Relaxed point defects in KYS2 (R-3m)

Each is one defect in a periodic cell, named by the atoms that it adds and removes. Nearby atoms may have rearranged, and its site needn't be the most stable one. Unless it was free, the lattice is the bulk crystal's, which may come from another functional.

One S vacancy (K12S23Y12, charge +1, atomic moments summing to 0.4 μB), loosely relaxed in r2SCAN+rVV10:
47
Lattice="-8.0504 2.3239 -7.2667 -2.0126 -8.1338 -7.2667 -10.063 1.162 7.2667" pbc="T T T"
K -10.062 -5.808 -14.53
Y -10.057 -3.395 -10.975
S -6.064 -5.825 -9.427
S -12.051 -2.344 -9.421
S -8.076 -2.338 -9.427
K -4.038 -4.652 -7.28
K -16.096 -4.638 -7.283
K -12.084 -4.64 -7.258
K -8.041 -4.644 -7.253
K -10.054 -1.156 -7.274
K -6.049 -1.168 -7.281
S -8.047 -6.974 -5.122
S -3.998 -6.981 -5.081
S -18.141 -3.499 -5.085
S -14.094 -3.494 -5.114
S -10.064 -3.479 -5.123
S -6.029 -3.479 -5.111
S -12.089 -0.007 -5.127
S -8.047 0.03 -5.08
Y -10.144 1.117 -3.711
Y -5.958 1.125 -3.709
Y -14.062 -5.81 -3.624
Y -10.05 -5.8 -3.639
Y -6.04 -5.808 -3.633
Y -16.104 -2.325 -3.631
Y -12.087 -2.344 -3.628
Y -8.051 -2.326 -3.633
Y -4.021 -2.323 -3.621
Y -14.111 1.163 -3.628
S -8.044 -4.645 -2.154
S -14.095 -1.166 -2.158
S -2.009 -1.158 -2.151
S -10.061 -1.13 -2.165
S -6.041 -1.13 -2.156
S -16.099 2.331 -2.15
S -12.048 2.313 -2.165
S -12.07 -4.648 -2.149
K -10.052 -3.483 -0.018
K -6.04 -3.486 -0.011
K -12.077 0 -0.016
K -8.047 -0.01 0.008
K -4.018 0.006 -0.006
S -12.079 -2.316 2.14
S -14.084 1.155 2.142
S -10.054 1.168 2.143
S -8.061 -2.322 2.152
Y -10.052 -1.138 3.642

One Y vacancy (K12S24Y11, charge -2, atomic moments summing to 0.6 μB), relaxed in r2SCAN+rVV10:
47
Lattice="-8.0504 2.3239 -7.2667 -2.0126 -8.1338 -7.2667 -10.063 1.162 7.2667" pbc="T T T"
Y -10.06 -3.491 -10.904
S -10.06 -5.814 -9.404
S -6.052 -5.812 -9.434
S -12.03 -2.328 -9.419
S -8.053 -2.341 -9.435
K -16.128 -4.629 -7.336
K -4.096 -4.646 -7.251
K -14.011 -1.12 -7.252
K -10.032 -1.108 -7.29
K -12.043 -4.676 -7.206
K -8.095 -4.681 -7.203
K -6.066 -1.224 -7.249
S -7.898 -7.059 -5.18
S -10.058 -3.329 -5.168
S -4.008 -6.979 -5.107
S -18.113 -3.49 -5.139
S -14.098 -3.477 -5.148
S -6.041 -3.491 -5.103
S -12.05 0.004 -5.095
S -8.044 0.009 -5.106
Y -14.018 -5.821 -3.69
Y -6.105 -5.81 -3.584
Y -12.047 -2.38 -3.629
Y -8.075 -2.392 -3.575
Y -16.107 -2.332 -3.647
Y -4.023 -2.328 -3.638
Y -14.113 1.211 -3.645
Y -10.054 1.161 -3.627
Y -6.037 1.16 -3.638
S -14.111 -1.173 -2.18
S -2.006 -1.166 -2.169
S -6.009 -1.127 -2.151
S -12.226 -4.57 -2.096
S -7.896 -4.565 -2.064
S -10.065 -1.149 -2.123
S -16.103 2.157 -2.108
S -12.061 2.305 -2.126
K -12.026 -6.947 -0.072
K -10.059 -3.532 -0.071
K -12.151 -0.051 -0.022
K -3.952 -0.01 -0.025
K -8.051 0.036 0.062
S -12.101 -2.367 2.141
S -8.045 -2.345 2.117
S -10.214 1.07 2.055
S -14.131 1.158 2.143
Y -10.037 -1.102 3.568

One interstitial S atom (K12S25Y12, charge -2), loosely relaxed in r2SCAN+rVV10:
49
Lattice="-8.0504 2.3239 -7.2667 -2.0126 -8.1338 -7.2667 -10.063 1.162 7.2667" pbc="T T T"
K -10.019 -5.785 -14.47
Y -10.084 -3.547 -10.755
S -6.037 -5.806 -9.381
S -12.079 -2.289 -9.37
S -8.045 -2.329 -9.384
S -10.171 -5.873 -9.294
K -4.04 -4.695 -7.279
K -6.087 -1.153 -7.28
K -8.072 -4.661 -7.224
K -16.129 -4.623 -7.243
K -12.103 -4.605 -7.238
K -10.054 -1.163 -7.24
K -14.05 -1.139 -7.239
S -7.977 -6.95 -5.082
S -4.04 -7.028 -5.08
S -14.106 -3.502 -5.128
S -6.014 -3.471 -5.139
S -10.009 -3.434 -5.083
S -12.099 -0.013 -5.087
S -8.105 0.015 -5.078
S -18.139 -3.497 -5.031
Y -14.082 -5.919 -3.728
Y -12.081 -2.38 -3.66
Y -3.907 -2.257 -3.742
Y -14.141 1.186 -3.66
Y -5.979 -5.77 -3.631
Y -16.148 -2.353 -3.627
Y -7.988 -2.297 -3.631
Y -10.074 1.156 -3.632
Y -9.97 -5.755 -3.504
Y -6.099 1.179 -3.489
S -14.142 -1.194 -2.22
S -10.033 -1.219 -2.182
S -12.111 2.378 -2.182
S -12.074 -4.638 -2.131
S -7.931 -4.582 -2.094
S -6.008 -1.182 -2.107
S -16.09 2.321 -2.13
S -1.987 -1.146 -1.932
K -12.111 -0.022 -0.508
K -10.053 -3.522 0.021
K -8.024 -0.047 0.03
K -4.022 0.006 0.028
S -12.099 -2.788 2.139
S -8.074 -2.334 2.141
S -14.506 1.372 2.139
S -9.62 1.415 2.146
S -12.048 0.019 2.18
Y -10.156 -1.098 3.537

One interstitial S atom (K12S25Y12, charge -1, atomic moments summing to 0.7 μB), relaxed in r2SCAN+rVV10:
49
Lattice="-8.0504 2.3239 -7.2667 -2.0126 -8.1338 -7.2667 -10.063 1.162 7.2667" pbc="T T T"
Y -10.049 -3.541 -10.752
S -8.026 -2.3 -9.365
S -10.158 -5.855 -9.295
S -6.01 -5.796 -9.35
S -12.081 -2.343 -9.344
K -16.119 -4.579 -7.297
K -20.069 -4.622 -7.217
K -12.108 -4.63 -7.223
K -8.034 -4.635 -7.233
K -14.087 -1.162 -7.224
K -10.03 -1.166 -7.226
S -8.01 -6.955 -5.115
S -4.003 -6.983 -5.084
S -14.106 -3.511 -5.109
S -10.026 -3.474 -5.118
S -5.98 -3.461 -5.121
S -12.086 -0.009 -5.108
S -8.044 0.02 -5.081
S -18.121 -3.489 -5.026
Y -14.117 -5.93 -3.702
Y -6.008 -5.786 -3.656
Y -12.078 -2.379 -3.669
Y -8.004 -2.323 -3.666
Y -14.135 1.178 -3.661
Y -10.061 1.157 -3.674
Y -10.011 -5.787 -3.577
Y -16.124 -2.336 -3.603
Y -4.045 -2.342 -3.521
Y -6.1 1.214 -3.456
S -12.077 -4.657 -2.161
S -14.08 -1.166 -2.194
S -9.992 -1.229 -2.232
S -16.11 2.318 -2.16
S -12.09 2.389 -2.217
S -7.972 -4.609 -2.142
S -6.052 -1.168 -2.077
S -1.995 -1.155 -1.949
K -11.904 0.045 -0.516
K -14.034 -3.469 0.01
K -10.015 -3.546 -0.017
K -16.055 0.024 0.002
K -8.038 -0.042 0.04
K -4.006 0.022 0.043
S -12.496 -0.106 2.121
S -9.815 1.288 2.149
S -11.95 -2.71 2.162
S -8.082 -2.328 2.163
S -14.414 1.499 2.16
Y -10.196 -1.108 3.551

One interstitial K atom (K13S24Y12, charge +1), relaxed in r2SCAN+rVV10:
49
Lattice="-8.0504 2.3239 -7.2667 -2.0126 -8.1338 -7.2667 -10.063 1.162 7.2667" pbc="T T T"
Y -10.072 -3.517 -10.868
S -10.088 -5.824 -9.38
S -6.056 -5.815 -9.439
S -12.076 -2.337 -9.376
S -8.064 -2.339 -9.44
K -4.032 -5.139 -7.334
K -16.107 -4.642 -7.257
K -8.042 -4.643 -7.269
K -6.469 -0.922 -7.335
K -20.106 -4.635 -7.248
K -12.048 -4.604 -7.242
K -14.114 -1.177 -7.235
K -10.1 -1.172 -7.238
S -4.032 -7.019 -5.054
S -8.029 -6.943 -5.121
S -18.147 -3.505 -5.116
S -14.089 -3.512 -5.126
S -10.027 -3.482 -5.121
S -6.039 -3.487 -5.065
S -12.074 0.002 -5.126
S -8.095 0.019 -5.055
Y -16.128 -2.34 -3.685
Y -12.056 -2.334 -3.677
Y -14.087 1.185 -3.677
Y -14.07 -5.801 -3.633
Y -10.021 -5.786 -3.621
Y -6.043 -5.813 -3.603
Y -8.055 -2.327 -3.604
Y -10.092 1.145 -3.604
Y -6.069 1.17 -3.601
Y -4.019 -2.32 -3.447
S -14.099 -1.169 -2.316
S -12.047 -4.641 -2.166
S -16.08 2.344 -2.166
S -8.037 -4.641 -2.127
S -10.06 -1.196 -2.146
S -6.049 -1.156 -2.109
S -1.979 -1.144 -2.101
S -12.101 2.342 -2.145
K -11.641 0.249 -0.06
K -10.062 -3.495 0.011
K -7.998 0.001 0.023
K -4.051 -0.027 0.027
K -14.08 -1.154 0.485
S -8.073 -2.312 2.141
S -12.068 -2.336 2.206
S -14.094 1.177 2.207
S -10.011 1.192 2.203
Y -10.046 -1.152 3.633

One interstitial Y atom (K12S24Y13, charge +3), loosely relaxed in r2SCAN+rVV10:
49
Lattice="-8.0504 2.3239 -7.2667 -2.0126 -8.1338 -7.2667 -10.063 1.162 7.2667" pbc="T T T"
Y -10.099 -3.566 -10.891
S -6.085 -5.896 -9.503
S -8.146 -2.324 -9.502
S -10.099 -5.831 -9.405
S -12.077 -2.353 -9.4
K -4.069 -5.279 -7.434
K -6.603 -0.884 -7.434
K -8.064 -4.656 -7.309
K -16.09 -4.594 -7.279
K -20.085 -4.624 -7.245
K -12.052 -4.576 -7.229
K -14.132 -1.188 -7.21
K -10.14 -1.167 -7.215
S -5.919 -3.416 -5.22
S -8.014 -6.956 -5.121
S -4.039 -7.032 -5.078
S -18.135 -3.497 -5.115
S -14.096 -3.464 -5.052
S -10.032 -3.462 -5.122
S -8.11 0.019 -5.079
S -12.139 -0.036 -5.045
Y -14.019 -5.783 -3.648
Y -9.988 -5.767 -3.643
Y -6.031 -5.845 -3.628
Y -16.172 -2.366 -3.632
Y -12.026 -2.356 -3.624
Y -8.078 -2.301 -3.628
Y -10.107 1.137 -3.626
Y -14.092 1.221 -3.624
Y -6.126 1.172 -3.626
Y -4.001 -2.309 -3.262
S -12.025 -4.667 -2.176
S -7.981 -4.608 -2.193
S -10.023 -1.202 -2.158
S -16.092 2.377 -2.176
S -12.089 2.379 -2.158
S -6.065 -1.148 -2.133
S -1.948 -1.126 -2.105
S -14.107 -1.173 -1.918
K -11.517 0.324 -0.139
K -10.011 -3.504 -0.013
K -7.977 -0.016 0.039
K -4.068 -0.065 0.052
Y -14.069 -1.153 0.715
S -12.168 -2.265 2.054
S -14.082 1.052 2.053
S -8.036 -2.342 2.215
S -9.996 1.201 2.195
Y -10.005 -1.116 3.619

One interstitial Y atom (K12S24Y13, charge +2, atomic moments summing to 0.7 μB), loosely relaxed in r2SCAN+rVV10:
49
Lattice="-8.0504 2.3239 -7.2667 -2.0126 -8.1338 -7.2667 -10.063 1.162 7.2667" pbc="T T T"
Y -10.097 -3.542 -10.901
S -6.085 -5.883 -9.486
S -8.133 -2.329 -9.483
S -10.098 -5.831 -9.408
S -12.086 -2.362 -9.388
K -4.069 -5.259 -7.428
K -6.586 -0.891 -7.426
K -8.078 -4.663 -7.31
K -16.09 -4.6 -7.277
K -20.079 -4.62 -7.24
K -12.046 -4.578 -7.234
K -14.114 -1.176 -7.228
K -10.153 -1.161 -7.233
S -5.968 -3.442 -5.226
S -8.009 -6.963 -5.117
S -4.042 -7.031 -5.086
S -18.124 -3.492 -5.115
S -14.091 -3.458 -5.057
S -10.037 -3.456 -5.116
S -12.129 -0.03 -5.05
S -8.112 0.018 -5.086
Y -14.039 -5.794 -3.651
Y -9.994 -5.771 -3.649
Y -6.024 -5.831 -3.624
Y -16.168 -2.364 -3.629
Y -12.04 -2.349 -3.61
Y -8.062 -2.301 -3.626
Y -10.095 1.144 -3.625
Y -14.094 1.207 -3.612
Y -6.106 1.16 -3.635
Y -3.982 -2.302 -3.337
S -12.03 -4.674 -2.175
S -7.997 -4.616 -2.183
S -10.021 -1.196 -2.159
S -16.101 2.376 -2.174
S -12.084 2.377 -2.16
S -6.075 -1.152 -2.123
S -1.931 -1.115 -2.104
S -14.087 -1.162 -1.914
K -11.538 0.312 -0.138
K -10.018 -3.501 -0.009
K -4.068 -0.081 0.033
K -7.975 -0.012 0.034
Y -14.08 -1.159 0.766
S -12.137 -2.304 2.067
S -14.098 1.099 2.063
S -8.03 -2.342 2.211
S -9.998 1.199 2.185
Y -10.026 -1.128 3.616

S in place of one K atom (K11S25Y12, charge +1), relaxed in r2SCAN+rVV10:
48
Lattice="-8.0504 2.3239 -7.2667 -2.0126 -8.1338 -7.2667 -10.063 1.162 7.2667" pbc="T T T"
Y -10.06 -3.407 -10.775
S -6.101 -5.778 -9.517
S -10.063 -5.821 -9.431
S -12.087 -2.333 -9.422
S -8.018 -2.337 -9.444
K -16.154 -4.721 -7.321
K -12.087 -4.649 -7.281
K -8.044 -4.649 -7.29
K -14.08 -1.181 -7.254
K -9.991 -1.062 -7.276
S -2.082 -7.159 -6.397
S -18.432 -3.706 -5.264
S -3.807 -7.149 -5.184
S -7.979 -6.96 -5.163
S -10.057 -3.502 -5.165
S -14.161 -3.486 -5.15
S -6.017 -3.522 -5.143
S -8.049 -0.068 -5.054
S -12.045 -0.008 -5.137
Y -14.099 -5.834 -3.66
Y -10.096 -5.836 -3.671
Y -12.062 -2.364 -3.7
Y -8.061 -2.38 -3.657
Y -3.997 -2.325 -3.661
Y -14.068 1.188 -3.694
Y -6.128 -5.737 -3.584
Y -15.973 -2.23 -3.569
Y -10.034 0.987 -3.562
Y -6.072 1.001 -3.564
S -12.088 -4.65 -2.263
S -2.014 -1.164 -2.205
S -14.054 -1.141 -2.157
S -16.07 2.318 -2.228
S -12.016 2.344 -2.245
S -8.064 -4.684 -2.139
S -10.074 -1.26 -2.121
S -6.034 -1.249 -2.133
K -14.05 -3.507 -0.053
K -3.952 -0.029 -0.065
K -10.124 -3.55 -0.021
K -12.084 -0.009 0.001
K -8.035 -0.03 0.003
K -16.161 0.099 -0.008
S -8.059 -2.361 2.124
S -14.125 1.149 2.134
S -10.069 1.153 2.098
S -12.067 -2.376 2.162
Y -10.052 -1.124 3.627

S in place of one K atom (K11S25Y12, charge +3), relaxed in r2SCAN+rVV10:
48
Lattice="-8.0504 2.3239 -7.2667 -2.0126 -8.1338 -7.2667 -10.063 1.162 7.2667" pbc="T T T"
Y -10.044 -3.408 -10.917
S -10.052 -5.769 -9.558
S -6.146 -5.761 -9.529
S -12.071 -2.407 -9.512
S -8.026 -2.411 -9.519
K -15.994 -4.729 -7.294
K -12.046 -4.669 -7.255
K -8.13 -4.634 -7.278
K -4.147 -4.496 -7.258
K -14.056 -1.183 -7.258
K -10.008 -1.172 -7.308
K -6.089 -1.128 -7.267
S -2.01 -7.68 -6.939
S -3.611 -7.154 -5.693
S -18.514 -3.69 -5.695
S -12.045 0.085 -5.211
S -8.063 -6.914 -5.09
S -6.097 -3.52 -5.105
S -8.059 -0.07 -5.136
S -10.156 -3.568 -4.971
S -14.013 -3.527 -4.969
Y -12.032 -2.086 -3.784
Y -4.036 -2.359 -3.653
Y -6.086 1.019 -3.651
Y -9.993 1.101 -3.677
Y -14.057 1.236 -3.656
Y -14.215 -5.938 -3.579
Y -8.1 -2.334 -3.631
Y -10.054 -5.916 -3.54
Y -6.224 -5.682 -3.512
Y -15.881 -2.206 -3.521
S -11.958 2.386 -2.297
S -6.076 -1.2 -2.162
S -10.087 -1.12 -2.168
S -8.109 -4.635 -2.054
S -2.058 -1.232 -2.139
S -13.971 -1.108 -2.121
S -16.06 2.264 -2.128
S -12.1 -5.199 -1.313
K -4.096 0.027 -0.103
K -10 -3.302 0.03
K -8.063 0.045 0.016
K -12.018 0.081 0.022
S -12.073 -2.321 2.121
S -14.1 1.139 2.141
S -8.003 -2.339 2.175
S -10.079 1.214 2.272
Y -10.064 -1.158 3.664

S in place of one K atom (K11S25Y12, charge -1), loosely relaxed in r2SCAN+rVV10:
48
Lattice="-8.0504 2.3239 -7.2667 -2.0126 -8.1338 -7.2667 -10.063 1.162 7.2667" pbc="T T T"
Y -10.061 -3.478 -10.95
S -10.066 -5.821 -9.451
S -6.043 -5.829 -9.454
S -12.061 -2.3 -9.413
S -8.046 -2.316 -9.439
K -16.229 -4.661 -7.279
K -12.065 -4.629 -7.295
K -8.034 -4.645 -7.288
K -10.002 -1.05 -7.299
S -8.689 1.548 -5.781
S -14.093 -3.49 -5.165
S -7.794 -0.328 -5.229
S -8.036 -6.963 -5.149
S -4.12 -6.746 -5.125
S -10.038 -3.5 -5.135
S -6.051 -3.476 -5.131
S -18.045 -3.421 -5.083
S -12.093 -0.022 -5.132
Y -14.081 -5.822 -3.66
Y -10.092 -5.847 -3.656
Y -12.069 -2.356 -3.678
Y -4.027 -2.314 -3.669
Y -14.102 1.173 -3.682
Y -10.094 1.17 -3.658
Y -6.05 1.198 -3.713
Y -6.055 -5.802 -3.606
Y -8.052 -2.417 -3.559
Y -16.082 -2.318 -3.65
S -2.016 -1.168 -2.257
S -12.078 -4.655 -2.221
S -14.047 -1.163 -2.193
S -10.06 -1.171 -2.174
S -6.02 -1.147 -2.162
S -16.098 2.304 -2.219
S -12.093 2.332 -2.162
S -8.079 -4.675 -2.123
K -14.053 -3.51 -0.062
K -16.003 -0.013 -0.13
K -10.142 -3.573 -0.015
K -6.028 -3.479 -0.017
K -12.064 0 -0.03
K -8.021 -0.006 -0.033
K -3.84 -0.018 -0.013
S -12.075 -2.316 2.108
S -8.05 -2.331 2.105
S -14.082 1.171 2.101
S -10.058 1.158 2.091
Y -10.066 -1.157 3.61

S in place of one K atom (K11S25Y12, charge -3), relaxed in r2SCAN+rVV10:
48
Lattice="-8.0504 2.3239 -7.2667 -2.0126 -8.1338 -7.2667 -10.063 1.162 7.2667" pbc="T T T"
Y -10.065 -3.519 -10.884
S -10.103 -5.835 -9.356
S -6.063 -5.829 -9.377
S -12.076 -2.327 -9.38
S -8.082 -2.34 -9.374
K -16.241 -4.703 -7.268
K -9.97 -1.058 -7.276
K -3.981 -4.773 -7.242
K -12.09 -4.656 -7.216
K -8.088 -4.673 -7.208
K -6.121 -1.073 -7.242
S -14.187 -3.468 -5.231
S -12.034 0.029 -5.232
S -8.077 -6.959 -5.064
S -10.065 -3.513 -5.068
S -6.049 -3.494 -5.125
S -4.053 -6.976 -5.03
S -8.066 -0.021 -5.033
S -18.09 -3.473 -4.892
Y -12.099 -2.284 -3.758
Y -14.069 1.121 -3.755
Y -14.124 -5.791 -3.663
Y -6.08 -5.834 -3.615
Y -16.098 -2.321 -3.596
Y -8.09 -2.349 -3.618
Y -4.039 -2.333 -3.617
Y -10.063 1.159 -3.631
Y -6.065 1.175 -3.617
Y -10.252 -5.922 -3.074
S -12.399 -4.373 -2.344
S -16.027 1.903 -2.334
S -14.068 -1.152 -2.159
S -2.048 -1.185 -2.232
S -7.981 -4.607 -2.117
S -10.099 -1.158 -2.14
S -6.039 -1.163 -2.114
S -12.09 2.289 -2.14
S -10.993 -6.345 -0.635
K -10.174 -3.58 -0.004
K -6.035 -3.483 -0.02
K -12.109 -0.021 0.009
K -3.888 0.03 -0.011
K -8.063 -0.009 0.051
S -8.086 -2.416 2.034
S -12.123 -2.367 2.15
S -14.151 1.139 2.148
S -10.068 1.157 2.216
Y -10.063 -1.207 3.607

S in place of one K atom (K11S25Y12, charge +2, atomic moments summing to 0.7 μB), loosely relaxed in r2SCAN+rVV10:
48
Lattice="-8.0504 2.3239 -7.2667 -2.0126 -8.1338 -7.2667 -10.063 1.162 7.2667" pbc="T T T"
Y -10.056 -3.396 -10.736
S -10.061 -5.812 -9.466
S -6.125 -5.766 -9.529
S -12.104 -2.356 -9.443
S -8.01 -2.358 -9.447
K -16.097 -4.73 -7.32
K -12.083 -4.658 -7.268
K -8.062 -4.651 -7.279
K -10.004 -1.081 -7.273
K -6.096 -1.077 -7.269
K -14.074 -1.177 -7.24
S -2.004 -7.445 -6.556
S -3.66 -7.15 -5.394
S -18.466 -3.687 -5.383
S -8.002 -6.943 -5.14
S -14.133 -3.484 -5.114
S -10.078 -3.507 -5.133
S -6.029 -3.536 -5.129
S -8.051 -0.073 -5.064
S -12.04 0.009 -5.124
Y -8.072 -2.376 -3.654
Y -12.059 -2.34 -3.686
Y -4.004 -2.334 -3.663
Y -14.074 1.209 -3.678
Y -14.121 -5.845 -3.641
Y -10.113 -5.844 -3.645
Y -10.028 0.996 -3.572
Y -6.07 0.982 -3.563
Y -6.204 -5.71 -3.538
Y -15.923 -2.206 -3.537
S -11.993 2.361 -2.269
S -12.105 -4.646 -2.184
S -2.018 -1.171 -2.186
S -16.086 2.329 -2.191
S -8.101 -4.664 -2.106
S -10.066 -1.221 -2.131
S -6.042 -1.247 -2.135
S -14.026 -1.111 -2.136
K -14.095 -3.459 -0.062
K -4.003 -0.018 -0.075
K -10.101 -3.479 -0.025
K -12.071 0.007 0.016
K -8.043 -0.013 0.017
S -8.05 -2.358 2.142
S -14.129 1.152 2.137
S -10.082 1.156 2.132
S -12.07 -2.402 2.162
Y -10.051 -1.133 3.638

S in place of one K atom (K11S25Y12, charge -2, atomic moments summing to 0.7 μB), relaxed in r2SCAN+rVV10:
48
Lattice="-8.0504 2.3239 -7.2667 -2.0126 -8.1338 -7.2667 -10.063 1.162 7.2667" pbc="T T T"
Y -10.071 -3.506 -10.877
S -10.091 -5.828 -9.365
S -6.059 -5.818 -9.377
S -12.08 -2.325 -9.377
S -8.067 -2.339 -9.375
K -16.302 -4.661 -7.262
K -9.976 -1.078 -7.265
K -12.099 -4.657 -7.223
K -8.085 -4.669 -7.216
K -4.028 -4.707 -7.224
K -6.09 -1.135 -7.224
S -14.158 -3.49 -5.177
S -12.032 0.026 -5.208
S -8.086 -6.956 -5.065
S -10.067 -3.527 -5.065
S -6.059 -3.499 -5.104
S -4.04 -6.966 -5.041
S -18.106 -3.481 -4.953
S -8.053 -0.014 -5.042
Y -12.086 -2.271 -3.729
Y -14.047 1.124 -3.729
Y -14.107 -5.806 -3.605
Y -6.062 -5.832 -3.604
Y -16.097 -2.323 -3.602
Y -8.08 -2.334 -3.606
Y -4.043 -2.335 -3.618
Y -10.055 1.166 -3.628
Y -6.058 1.164 -3.612
Y -10.19 -5.885 -3.32
S -12.315 -4.36 -2.24
S -14.082 -1.159 -2.16
S -2.071 -1.199 -2.206
S -15.972 1.969 -2.24
S -8.014 -4.627 -2.118
S -10.089 -1.162 -2.134
S -6.04 -1.166 -2.111
S -12.089 2.3 -2.133
S -11.189 -6.467 -0.974
K -10.177 -3.655 0.002
K -6.047 -3.492 -0.004
K -12.105 -0.017 0.007
K -8.069 -0.018 0.044
K -3.905 0.032 0.001
S -8.089 -2.384 2.088
S -12.096 -2.351 2.162
S -14.121 1.158 2.162
S -10.073 1.156 2.211
Y -10.067 -1.183 3.66

S in place of one Y atom (K12S25Y11, charge +1), relaxed in r2SCAN+rVV10:
48
Lattice="-8.0504 2.3239 -7.2667 -2.0126 -8.1338 -7.2667 -10.063 1.162 7.2667" pbc="T T T"
Y -10.067 -3.482 -10.905
S -10.059 -5.809 -9.437
S -6.007 -5.818 -9.412
S -12.105 -2.332 -9.421
S -8.039 -2.298 -9.412
K -12.069 -4.657 -7.273
K -20.122 -4.647 -7.265
K -16.103 -4.637 -7.269
K -8.052 -4.65 -7.273
K -10.078 -1.201 -7.271
S -4.056 -6.966 -5.128
S -18.115 -3.487 -5.104
S -14.083 -3.487 -5.106
S -6.037 -3.487 -5.125
S -12.09 -0.01 -5.138
S -8.056 -0.031 -5.128
S -8.272 -6.865 -4.982
S -10.076 -3.722 -4.991
Y -14.068 -5.808 -3.623
S -10.066 -5.826 -3.643
Y -6.055 -5.808 -3.64
Y -16.1 -2.326 -3.629
Y -12.069 -2.332 -3.636
Y -8.061 -2.345 -3.642
Y -4.021 -2.326 -3.637
Y -14.085 1.159 -3.636
Y -10.059 1.161 -3.647
Y -6.033 1.154 -3.638
S -11.872 -4.753 -2.281
S -8.239 -4.762 -2.278
S -10.065 -1.164 -2.166
S -6.055 -1.188 -2.157
S -12.077 2.32 -2.168
S -14.071 -1.155 -2.137
S -2.007 -1.163 -2.148
K -14.048 -3.49 -0.002
K -10.054 -3.498 -0.005
K -6.088 -3.517 -0.014
K -16.08 0.033 0
K -12.023 0.028 0.003
K -8.053 0.005 -0.01
K -4.063 0.001 -0.006
S -12.049 -2.298 2.146
S -14.05 1.168 2.148
S -8.046 -2.321 2.16
S -9.841 1.285 2.286
Y -10.053 -1.153 3.64
S -8.035 0.237 4.977

S in place of one Y atom (K12S25Y11, charge -1), relaxed in r2SCAN+rVV10:
48
Lattice="-8.0504 2.3239 -7.2667 -2.0126 -8.1338 -7.2667 -10.063 1.162 7.2667" pbc="T T T"
Y -10.067 -3.487 -10.92
S -10.063 -5.812 -9.422
S -6.12 -5.793 -9.381
S -12.025 -2.301 -9.438
S -8.066 -2.348 -9.391
K -12.138 -4.586 -7.355
K -16.14 -4.625 -7.326
K -10.057 -1.158 -7.272
K -8.097 -4.719 -7.212
K -4.099 -4.626 -7.189
K -6.042 -1.193 -7.216
K -14.029 -1.127 -7.221
S -7.76 -7.16 -5.203
S -3.98 -6.992 -5.098
S -18.108 -3.491 -5.114
S -14.112 -3.472 -5.08
S -10.248 -3.543 -5.111
S -6.068 -3.482 -5.087
S -12.039 -0.084 -5.059
S -8.064 -0.067 -5.09
S -10.207 -5.709 -4.904
Y -6.054 1.153 -3.652
Y -6.081 -5.824 -3.597
Y -16.124 -2.316 -3.622
Y -3.997 -2.317 -3.648
Y -10.064 1.137 -3.629
Y -14.119 1.198 -3.595
Y -14.108 -5.706 -3.489
Y -8.013 -2.394 -3.495
Y -12.165 -2.349 -3.462
S -1.984 -1.168 -2.171
S -7.89 -4.588 -2.071
S -14.143 -1.152 -2.103
S -10.05 -1.169 -2.099
S -5.998 -1.139 -2.143
S -16.091 2.175 -2.087
S -12.055 2.293 -2.118
S -12.255 -4.564 -2.016
K -12.006 -6.96 -0.058
K -10.052 -3.558 -0.055
K -3.891 -0.075 -0.015
K -12.083 0.005 0.002
K -7.985 0.042 0.033
S -8.069 -2.323 2.147
S -10.057 1.366 2.139
S -12.021 -2.282 2.16
S -14.048 1.19 2.176
Y -9.967 -1.17 3.737

S in place of one Y atom (K12S25Y11, charge -3), loosely relaxed in r2SCAN+rVV10:
48
Lattice="-8.0504 2.3239 -7.2667 -2.0126 -8.1338 -7.2667 -10.063 1.162 7.2667" pbc="T T T"
Y -10.03 -3.455 -10.891
S -10.016 -5.787 -9.392
S -6.006 -5.793 -9.436
S -11.998 -2.292 -9.398
S -8.015 -2.329 -9.432
K -16.072 -4.627 -7.292
K -9.987 -1.062 -7.264
K -8.063 -4.659 -7.176
K -11.983 -4.572 -7.243
K -4.143 -4.609 -7.193
K -6.064 -1.29 -7.187
K -13.972 -1.088 -7.224
S -7.798 -7.031 -5.194
S -10.012 -3.278 -5.185
S -3.954 -6.957 -5.082
S -18.088 -3.472 -5.127
S -14.032 -3.478 -5.141
S -12.026 0.038 -5.064
S -8.005 0.05 -5.073
S -6.017 -3.475 -5.049
S -11.211 -6.691 -4.141
Y -16.079 -2.322 -3.662
Y -13.878 -5.77 -3.61
Y -6.097 -5.808 -3.577
Y -11.988 -2.363 -3.623
Y -8.089 -2.388 -3.578
Y -3.989 -2.296 -3.615
Y -10.03 1.184 -3.614
Y -5.982 1.168 -3.627
Y -14.105 1.273 -3.622
S -14.127 -1.175 -2.267
S -1.967 -1.14 -2.16
S -10.027 -1.108 -2.091
S -5.987 -1.109 -2.125
S -12.021 2.326 -2.095
S -7.853 -4.541 -2.023
S -12.262 -4.4 -1.94
S -15.985 2.042 -1.905
K -12.353 -0.178 -0.177
K -11.954 -6.903 -0.09
K -10.028 -3.492 -0.046
K -3.895 0.008 -0.007
K -7.996 0.088 0.081
S -10.579 1.003 1.639
S -8.032 -2.294 2.114
S -12.066 -2.336 2.173
S -14.087 1.168 2.178
Y -9.953 -1.047 3.632
